Relaxed surfaces of ThGe (P63/mmc)

Miller indices refer to the conventional cell with roughly a = 4.4 Å, c = 13.7 Å. A slab's termination, or an adsorbate's site, needn't be the most stable one. Unless it was free, the lattice is the bulk crystal's, which may come from another functional.

A (10-10) slab (12 Ge and 12 Th atoms), relaxed in r2SCAN with the first 8 atoms held:
24
Lattice="4.33 0 0 0 13.8588 0 0 0 28.1197" pbc="T T F"
Th 2.165 3.465 12.81
Ge 2.165 8.653 12.81
Ge 2.165 12.135 12.81
Th 0 0 14.06
Th 0 6.929 14.06
Ge 2.165 1.724 15.31
Ge 2.165 5.206 15.31
Th 2.165 10.394 15.31
Th 2.165 10.394 8.212
Ge 0 8.533 9.013
Ge 0 12.255 9.013
Th 2.165 6.968 10.431
Th 2.165 13.82 10.431
Ge 0 1.775 11.518
Ge 0 5.155 11.518
Th 0 10.394 11.547
Th 0 3.465 16.573
Ge 0 8.704 16.601
Ge 0 12.084 16.601
Th 2.165 0.039 17.688
Th 2.165 6.89 17.688
Ge 0 1.604 19.107
Ge 0 5.326 19.107
Th 2.165 3.465 19.908

A (10-13) slab (32 Ge and 32 Th atoms), relaxed in r2SCAN with the first 22 atoms held:
64
Lattice="8.66 0 0 2.165 17.85 0 0 0 27.2658" pbc="T T F"
Th 2.165 2.556 11.565
Th 6.495 2.556 11.565
Ge 4.33 8.947 11.924
Ge 8.66 8.947 11.924
Th 4.33 6.033 12.778
Th 8.66 6.033 12.778
Ge 4.33 3.12 13.633
Ge 8.66 3.12 13.633
Th 2.165 9.511 13.991
Th 6.495 9.511 13.991
Ge 4.33 11.651 14.118
Ge 8.66 11.651 14.118
Th 2.165 13.777 14.234
Th 6.495 13.777 14.234
Ge 4.33 15.903 14.35
Ge 8.66 15.903 14.35
Th 4.33 0.192 14.477
Th 8.66 0.192 14.477
Ge 2.165 6.584 14.835
Ge 6.495 6.584 14.835
Th 2.165 3.67 15.69
Th 6.495 3.67 15.69
Ge 8.717 7.547 8.092
Th 2.159 14.351 8.237
Ge 4.353 16.248 8.217
Ge 8.63 16.247 8.217
Ge 2.187 2.643 8.429
Ge 6.469 2.648 8.43
Th 6.49 14.211 8.39
Th 8.656 0.585 8.541
Th 4.329 0.581 8.562
Th 4.322 4.66 8.8
Th 8.667 4.779 8.793
Ge 6.454 11.311 8.939
Ge 2.141 11.669 9.315
Th 6.592 8.419 9.912
Th 2.079 8.46 9.957
Ge 2.192 5.508 10.707
Ge 6.465 5.476 10.699
Th 4.466 11.819 11.086
Th 8.489 11.852 11.087
Ge 2.158 13.866 11.126
Ge 6.484 14.09 11.284
Th 4.304 16.133 11.337
Th 8.674 16.134 11.333
Ge 8.657 0.382 11.429
Ge 4.326 0.369 11.455
Ge 2.122 0.776 16.609
Ge 6.538 0.777 16.612
Th 4.337 7.17 16.846
Th 8.654 7.184 16.824
Th 4.321 11.42 17.027
Th 8.671 11.418 17.028
Ge 2.165 9.296 17.105
Ge 6.493 9.311 17.128
Ge 2.164 13.581 17.346
Th 4.353 15.618 17.304
Th 8.636 15.62 17.304
Ge 6.495 13.541 17.358
Ge 4.328 4.302 17.721
Ge 8.658 4.314 17.738
Th 8.661 1.589 18.338
Th 4.33 1.458 18.376
Ge 6.494 16.571 19.086

A (10-11) slab (12 Ge and 12 Th atoms), relaxed in r2SCAN with the first 9 atoms held:
24
Lattice="4.33 0 0 2.165 14.3572 0 0 0 27.8343" pbc="T T F"
Ge 2.165 2.74 12.033
Th 4.33 0.733 12.785
Th 4.33 11.419 13.087
Th 2.165 7.748 13.388
Ge 4.33 5.741 14.14
Ge 2.165 12.756 14.743
Th 2.165 3.751 14.896
Ge 4.33 9.102 15.049
Ge 4.33 1.76 15.653
Ge 4.33 10.982 8.228
Th 2.165 12.345 9.59
Th 4.33 8.64 9.957
Ge 2.165 6.597 10.484
Ge 4.33 13.819 11.099
Th 4.33 4.723 11.399
Ge 2.165 10.07 11.487
Th 4.33 14.11 16.429
Th 2.165 10.552 16.6
Th 4.33 6.698 16.871
Ge 2.165 4.933 17.779
Th 4.33 2.788 18.358
Ge 4.33 11.651 18.418
Ge 2.165 0.947 19.335
Th 2.165 13.274 19.634

A (20-21) slab (24 Ge and 24 Th atoms), relaxed in r2SCAN with the first 23 atoms held:
48
Lattice="4.33 0 0 2.165 27.9702 0 0 0 29.3218" pbc="T T F"
Th 4.33 5.861 12.067
Th 2.165 16.329 12.222
Ge 2.165 0.535 12.608
Ge 2.165 21.471 12.917
Th 4.33 12.728 12.996
Ge 2.165 3.986 13.074
Ge 2.165 24.921 13.384
Th 2.165 9.127 13.77
Th 4.33 19.595 13.925
Th 4.33 2.093 14.08
Ge 2.165 14.269 14.466
Ge 4.33 7.234 14.775
Ge 2.165 17.719 14.932
Th 4.33 26.462 14.854
Ge 4.33 10.685 15.242
Th 2.165 22.861 15.628
Th 2.165 5.359 15.783
Th 4.33 15.827 15.938
Ge 4.33 0.032 16.324
Ge 4.33 20.968 16.633
Th 2.165 12.226 16.712
Ge 4.33 3.483 16.79
Ge 4.33 24.419 17.1
Ge 4.33 11.685 8.215
Th 2.165 23.81 8.577
Ge 4.33 21.86 9.136
Th 2.165 13.204 9.4
Ge 4.33 25.539 9.628
Th 4.33 9.599 10.237
Th 2.165 20.125 10.331
Ge 4.33 14.889 10.694
Ge 2.165 7.624 11.003
Ge 4.33 18.178 11.166
Th 2.165 26.897 11.249
Ge 2.165 11.2 11.584
Th 4.33 23.365 11.895
Th 4.33 8.531 17.358
Th 2.165 19.056 17.507
Th 2.165 1.59 17.81
Ge 4.33 13.598 18.286
Ge 2.165 6.892 18.485
Th 2.165 26.036 18.461
Ge 4.33 17.304 18.707
Th 4.33 4.851 19.345
Th 2.165 15.371 19.283
Ge 4.33 27.412 20.086
Ge 2.165 3.16 20.544
Th 4.33 1.186 21.103

A (11-28) slab (32 Ge and 32 Th atoms), relaxed in r2SCAN:
64
Lattice="7.4998 0 0 0 22.1822 0 0 0 25.1019" pbc="T T F"
Ge 1.186 9.449 7.777
Ge 6.314 20.54 7.777
Th 2.333 6.789 7.855
Th 5.167 17.88 7.855
Th 7.467 1.059 8.05
Th 0.033 12.15 8.05
Ge 1.173 4.07 8.218
Ge 6.327 15.161 8.218
Ge 4.837 7.515 9.05
Ge 2.663 18.606 9.05
Ge 5.018 1.984 9.097
Ge 2.482 13.075 9.097
Th 6.001 4.791 9.3
Th 3.623 10.312 9.275
Th 1.499 15.882 9.3
Th 3.877 21.403 9.275
Ge 1.338 0.306 10.444
Ge 1.163 5.778 10.367
Th 7.397 8.654 10.386
Ge 6.162 11.397 10.444
Ge 6.337 16.869 10.367
Th 0.102 19.745 10.386
Th 2.615 3.044 10.622
Th 4.885 14.135 10.622
Ge 2.417 9.719 11.825
Ge 5.083 20.81 11.825
Th 6.324 1.454 11.896
Th 3.692 6.964 11.867
Th 1.175 12.545 11.896
Th 3.808 18.055 11.867
Ge 5.03 4.226 12.028
Ge 2.47 15.317 12.028
Ge 6.22 8.02 13.074
Ge 1.28 19.111 13.074
Th 0.058 5.282 13.235
Th 4.925 10.792 13.206
Th 7.442 16.373 13.235
Th 2.575 21.883 13.206
Ge 1.333 2.527 13.277
Ge 6.167 13.618 13.277
Th 1.135 9.202 14.48
Th 6.365 20.293 14.48
Ge 5.088 0.849 14.658
Th 3.852 3.592 14.716
Ge 2.587 6.468 14.735
Ge 2.412 11.94 14.658
Th 3.647 14.683 14.716
Ge 4.912 17.559 14.735
Th 0.127 1.934 15.827
Th 5.249 7.455 15.802
Th 7.373 13.025 15.827
Th 2.251 18.546 15.802
Ge 6.232 10.262 16.005
Ge 1.268 21.353 16.005
Ge 6.413 4.731 16.052
Ge 1.087 15.822 16.052
Ge 2.577 8.176 16.884
Ge 4.923 19.267 16.884
Th 3.717 0.096 17.052
Th 3.783 11.187 17.052
Th 1.417 5.457 17.247
Th 6.083 16.548 17.247
Ge 2.564 2.797 17.325
Ge 4.936 13.888 17.325

A (10-12) slab (32 Ge and 32 Th atoms), relaxed in r2SCAN:
64
Lattice="8.66 0 0 0 15.758 0 0 0 29.3533" pbc="T T F"
Ge 0.028 9.207 8.116
Ge 6.495 13.436 8.872
Th 8.646 6.618 9.335
Ge 2.194 4.464 9.377
Ge 6.462 4.471 9.359
Th 4.328 6.499 9.371
Ge 6.511 0.134 9.783
Th 0.004 2.451 9.83
Th 6.639 10.484 9.77
Ge 2.172 0.37 9.94
Th 4.338 2.441 9.876
Th 2.067 10.214 9.873
Th 0.168 14.059 10.445
Th 4.188 14.046 10.478
Ge 2.177 7.617 11.145
Ge 6.467 7.714 11.076
Ge 4.291 11.229 11.521
Ge 0.059 11.267 11.657
Th 2.164 4.935 12.495
Th 6.487 4.975 12.471
Ge 8.633 2.803 12.712
Ge 4.353 2.805 12.777
Th 6.496 0.696 12.989
Th 2.163 0.757 13.033
Th 4.341 8.586 13.036
Th 8.648 8.582 13.066
Ge 0.004 14.388 13.372
Ge 4.329 14.392 13.403
Th 6.488 12.266 13.531
Th 2.19 12.242 13.608
Ge 4.336 5.878 14.418
Ge 8.651 5.907 14.413
Ge 2.174 9.547 14.94
Ge 6.489 9.575 14.935
Th 8.635 3.212 15.745
Th 4.337 3.187 15.822
Ge 2.161 1.066 15.981
Ge 6.496 1.062 15.951
Th 2.177 6.872 16.287
Th 6.484 6.868 16.317
Th 0.002 14.696 16.32
Th 4.329 14.757 16.365
Ge 6.472 12.649 16.576
Ge 2.192 12.65 16.641
Th 0.001 10.519 16.859
Th 4.338 10.478 16.883
Ge 2.106 4.186 17.696
Ge 6.534 4.225 17.832
Ge 8.648 7.836 18.209
Ge 4.358 7.739 18.277
Th 1.997 1.395 18.908
Th 6.637 1.408 18.875
Ge 8.653 15.084 19.413
Th 0.098 5.239 19.48
Th 2.161 13.002 19.523
Th 6.487 13.012 19.477
Th 4.186 4.969 19.583
Ge 4.314 15.32 19.571
Th 2.179 8.835 20.018
Th 6.497 8.954 19.982
Ge 4.363 10.983 19.995
Ge 8.631 10.989 19.976
Ge 4.33 2.017 20.481
Ge 2.137 6.247 21.237
